Relaxed surfaces of PrSi2Ru2 (P4/nmm)

Miller indices refer to the conventional cell with roughly a = 4.2 Å, c = 9.8 Å. A slab's termination, or an adsorbate's site, needn't be the most stable one. Unless it was free, the lattice is the bulk crystal's, which may come from another functional.

A (001) slab (8 Pr, 16 Ru and 16 Si atoms), relaxed in r2SCAN with the first 22 atoms held:
40
Lattice="5.9942 0 0 0 5.9942 0 0 0 34.8902" pbc="T T F"
Pr 1.499 0 12.512
Pr 4.496 2.997 12.512
Ru 4.496 0 13.792
Ru 1.499 2.997 13.792
Si 0 1.499 14.978
Si 2.997 1.499 14.978
Si 0 4.496 14.978
Si 2.997 4.496 14.978
Ru 1.499 0 16.165
Ru 4.496 2.997 16.165
Pr 4.496 0 17.445
Pr 1.499 2.997 17.445
Si 1.499 0 18.69
Si 4.496 2.997 18.69
Ru 0 1.499 19.811
Ru 2.997 1.499 19.811
Ru 0 4.496 19.811
Ru 2.997 4.496 19.811
Si 4.496 0 20.931
Si 1.499 2.997 20.931
Pr 1.499 0 22.177
Pr 4.496 2.997 22.177
Pr 4.496 0 8.032
Si 1.499 0 9.08
Si 4.496 2.997 9.08
Ru 0.018 1.517 10.122
Ru 2.979 1.517 10.122
Ru 0.018 4.478 10.122
Ru 2.979 4.478 10.122
Si 4.496 0 11.26
Si 1.499 2.997 11.297
Ru 4.496 0 23.369
Ru 1.499 2.997 23.442
Si 3.034 1.462 24.61
Si 5.957 1.462 24.61
Si 3.034 4.532 24.61
Si 5.957 4.532 24.61
Ru 1.499 0 25.733
Ru 4.496 2.997 25.733
Pr 1.499 2.997 26.828

A (001) slab (4 Pr, 8 Ru and 8 Si atoms), relaxed in r2SCAN with the first 10 atoms held:
20
Lattice="4.2385 0 0 0 4.2385 0 0 0 33.6097" pbc="T T F"
Pr 1.06 1.06 12.512
Ru 3.179 3.179 13.792
Si 3.179 1.06 14.978
Si 1.06 3.179 14.978
Ru 1.06 1.06 16.165
Pr 3.179 3.179 17.445
Si 1.06 1.06 18.69
Ru 3.179 1.06 19.811
Ru 1.06 3.179 19.811
Si 3.179 3.179 20.931
Pr 3.179 3.179 7.942
Si 1.06 1.06 8.955
Ru 3.179 1.06 10.088
Ru 1.06 3.179 10.088
Si 3.179 3.179 11.275
Pr 1.06 1.06 22.199
Ru 3.179 3.179 23.385
Si 3.179 1.06 24.586
Si 1.06 3.179 24.586
Ru 1.06 1.06 25.703

A (103) slab (10 Pr, 20 Ru and 20 Si atoms), relaxed in r2SCAN with the first 14 atoms held:
50
Lattice="4.2385 0 0 0 15.9718 0 0 0 27.1019" pbc="T T F"
Ru 1.06 0.394 11.627
Si 3.179 8.379 11.627
Si 1.06 6.692 12.91
Ru 3.179 14.678 12.91
Ru 1.06 4.287 13.248
Si 3.179 12.313 13.3
Pr 3.179 1.825 13.511
Pr 1.06 9.872 13.591
Si 1.06 15.356 13.802
Ru 3.179 7.41 13.854
Si 3.179 5.005 14.192
Ru 1.06 12.991 14.192
Si 1.06 3.318 15.475
Ru 3.179 11.304 15.475
Si 1.06 14.039 7.724
Ru 3.179 5.607 7.934
Ru 1.06 11.769 8.103
Si 3.179 3.335 8.31
Pr 3.179 8.668 8.429
Pr 1.06 0.856 8.59
Ru 3.179 14 8.632
Si 1.06 6.373 8.806
Ru 1.06 3.933 9.129
Si 3.179 11.697 9.129
Si 1.06 10.444 10.045
Ru 3.179 2.121 10.346
Ru 1.06 8.131 10.62
Si 3.179 15.642 10.638
Pr 3.179 5.371 10.927
Pr 1.06 13.325 10.999
Si 1.06 2.825 11.256
Ru 3.179 10.639 11.285
Ru 1.06 1.058 15.817
Si 3.179 8.873 15.846
Pr 3.179 14.345 16.103
Pr 1.06 6.326 16.175
Ru 3.179 3.566 16.482
Si 1.06 12.027 16.464
Ru 1.06 9.576 16.756
Si 3.179 1.253 17.057
Si 1.06 0 17.973
Ru 3.179 7.764 17.973
Si 3.179 5.325 18.295
Pr 3.179 10.841 18.512
Ru 1.06 13.669 18.47
Pr 1.06 3.03 18.673
Si 1.06 8.363 18.792
Ru 3.179 15.9 18.999
Ru 1.06 6.09 19.168
Si 3.179 13.63 19.378

A (102) slab (8 Pr, 16 Ru and 16 Si atoms), relaxed in r2SCAN with the first 13 atoms held:
40
Lattice="4.2385 0 0 0 12.8559 0 0 0 28.3061" pbc="T T F"
Pr 3.179 3.316 12.526
Ru 3.179 0.14 12.56
Si 3.179 6.568 12.56
Si 1.06 0.982 13.299
Si 3.179 10.756 13.414
Si 1.06 5.17 14.153
Pr 1.06 8.422 14.186
Ru 1.06 11.598 14.153
Ru 3.179 6.062 14.935
Ru 1.06 2.881 14.964
Pr 3.179 0.521 15.713
Si 3.179 3.773 15.746
Ru 3.179 10.201 15.746
Si 1.06 11.581 7.651
Pr 1.06 1.718 8.055
Ru 1.06 9.38 8.435
Ru 3.179 11.63 8.541
Pr 3.179 6.24 9.32
Si 3.179 9.403 9.431
Ru 3.179 3.056 9.534
Si 3.179 0.692 10.176
Si 1.06 4.018 10.196
Si 1.06 8.284 10.557
Ru 1.06 1.62 10.99
Pr 1.06 11.291 10.968
Ru 1.06 6.089 11.581
Ru 3.179 8.707 11.748
Si 1.06 11.149 16.542
Si 3.179 7.945 16.598
Si 1.06 2.515 17.247
Pr 1.06 5.543 17.327
Ru 1.06 8.838 17.392
Ru 1.06 0.389 18.167
Ru 3.179 2.924 18.257
Pr 3.179 10.514 18.776
Ru 3.179 7.299 18.879
Si 3.179 0.67 19.07
Si 3.179 4.948 19.536
Si 1.06 7.954 19.589
Ru 1.06 5.769 20.237

A (104) slab (10 Pr, 20 Ru and 20 Si atoms), relaxed in r2SCAN with the first 15 atoms held:
50
Lattice="4.2385 0 0 0 19.5155 0 0 0 26.0557" pbc="T T F"
Si 3.179 3.866 11.978
Ru 3.179 6.295 11.959
Pr 1.06 8.77 12.022
Ru 3.179 13.624 11.978
Si 3.179 11.228 12.054
Si 1.06 2.025 13.028
Ru 1.06 11.783 13.028
Si 1.06 14.179 12.952
Pr 3.179 16.637 12.984
Ru 1.06 19.112 13.047
Si 3.179 0.184 14.077
Ru 3.179 2.613 14.058
Pr 1.06 5.088 14.121
Ru 3.179 9.942 14.077
Si 3.179 7.546 14.154
Ru 3.179 1.575 7.924
Si 3.179 18.769 7.903
Pr 1.06 16.367 8.038
Ru 1.06 19.254 8.82
Si 1.06 2.206 8.875
Pr 3.179 4.549 8.863
Ru 1.06 7.635 8.921
Si 1.06 9.928 8.897
Ru 3.179 9.806 9.806
Si 3.179 7.46 9.904
Ru 3.179 17.374 9.851
Pr 1.06 12.609 10.023
Si 3.179 14.97 9.969
Si 1.06 6.058 10.687
Pr 3.179 0.982 10.869
Ru 1.06 3.671 10.918
Ru 1.06 15.547 10.931
Si 1.06 17.99 10.856
Pr 3.179 12.888 15.073
Ru 1.06 15.819 15.124
Ru 1.06 8.145 15.159
Si 1.06 10.573 15.163
Si 1.06 18.2 15.154
Ru 3.179 17.946 16.039
Pr 1.06 1.505 16.112
Ru 3.179 6.234 16.142
Si 3.179 3.825 16.206
Si 3.179 15.641 16.215
Si 1.06 6.73 17.03
Si 1.06 14.349 16.99
Ru 1.06 4.439 17.125
Pr 3.179 9.171 17.088
Ru 1.06 12.017 17.278
Ru 3.179 14.137 18.025
Si 3.179 11.849 18.23

A (112) slab (10 Pr, 20 Ru and 20 Si atoms), relaxed in r2SCAN with the first 14 atoms held:
50
Lattice="5.9942 0 0 0 11.373 0 0 0 27.114" pbc="T T F"
Ru 2.997 4.836 11.658
Si 2.997 10.579 11.693
Si 0 1.11 12.874
Ru 0 6.852 12.909
Pr 2.997 2.168 13.53
Si 1.499 5.054 13.557
Si 4.496 5.054 13.557
Pr 2.997 7.941 13.584
Ru 1.499 10.741 13.557
Ru 4.496 10.741 13.557
Ru 0 3.257 14.205
Si 0 8.999 14.24
Si 2.997 10.903 15.421
Ru 2.997 5.273 15.456
Si 0 4.144 8.046
Ru 0 9.584 8.127
Ru 1.536 2.396 8.526
Ru 4.458 2.396 8.526
Pr 2.997 5.124 8.494
Pr 2.997 10.97 8.539
Si 1.703 8.107 8.705
Si 4.292 8.107 8.705
Ru 0 6.429 8.833
Si 0 0.592 9.053
Si 2.997 2.707 10.381
Ru 2.997 8.163 10.716
Si 1.301 6.474 10.878
Si 4.694 6.474 10.878
Ru 1.488 0.903 10.982
Ru 4.507 0.903 10.982
Pr 0 3.668 11.012
Pr 0 9.515 10.982
Pr 0 0.594 16.132
Pr 0 6.441 16.103
Ru 1.488 9.206 16.132
Ru 4.507 9.206 16.132
Si 1.301 3.635 16.236
Si 4.694 3.635 16.236
Ru 2.997 1.946 16.398
Si 2.997 7.402 16.733
Si 0 9.517 18.061
Ru 0 3.68 18.281
Si 1.703 2.002 18.409
Si 4.292 2.002 18.409
Pr 2.997 4.985 18.62
Ru 1.536 7.713 18.588
Ru 4.458 7.713 18.588
Pr 2.997 10.512 18.576
Ru 0 0.525 18.987
Si 0 5.965 19.068
